Relaxed crystal structures

SrCuO2 (P4/mmm), relaxed in r2SCAN+rVV10:
{"group": "P4/mmm", "cell": {"a": 3.896, "c": 3.425}, "sites": [["Sr", "1d", 0.5, 0.5, 0.5], ["Cu", "1a", 0, 0, 0], ["O", "2f", 0, 0.5, 0]]}

Sr2Cu3O4I2 (I4/mmm), relaxed in r2SCAN+rVV10:
{"group": "I4/mmm", "cell": {"a": 5.515, "c": 14.234}, "sites": [["Sr", "4e", 0, 0, 0.3802], ["Cu", "4c", 0, 0.5, 0], ["Cu", "2a", 0, 0, 0], ["O", "8h", 0.2498, 0.2498, 0], ["I", "4d", 0, 0.5, 0.25]]}

SrCuO2 (P4/mmm), relaxed in HSE06+D3:
{"group": "P4/mmm", "cell": {"a": 3.887, "c": 3.368}, "sites": [["Sr", "1d", 0.5, 0.5, 0.5], ["Cu", "1a", 0, 0, 0], ["O", "2f", 0, 0.5, 0]]}

SrCuO2 (P42/mmc), relaxed in r2SCAN+rVV10:
{"group": "P4_2/mmc", "cell": {"a": 3.7, "c": 7.833}, "sites": [["Sr", "2f", 0.5, 0.5, 0.25], ["Cu", "2a", 0, 0, 0], ["O", "2e", 0, 0, 0.25], ["O", "2c", 0, 0.5, 0]]}

SrCu2O3 (I41/amd), relaxed in r2SCAN+rVV10:
{"group": "I4_1/amd", "origin": 1, "cell": {"a": 3.777, "c": 23.045}, "sites": [["Sr", "4b", 0, 0, 0.5], ["Cu", "8e", 0, 0, 0.0822], ["O", "4a", 0, 0, 0], ["O", "8e", 0, 0, 0.1657]]}

Sr2Cu3O5 (Cmmm), relaxed in r2SCAN+rVV10:
{"group": "Cmmm", "cell": {"a": 3.759, "b": 19.372, "c": 3.723}, "sites": [["Sr", "4j", 0, 0.3977, 0.5], ["Cu", "2a", 0, 0, 0], ["Cu", "4i", 0, 0.1985, 0], ["O", "2d", 0, 0, 0.5], ["O", "4i", 0, 0.1004, 0], ["O", "4i", 0, 0.2982, 0]]}
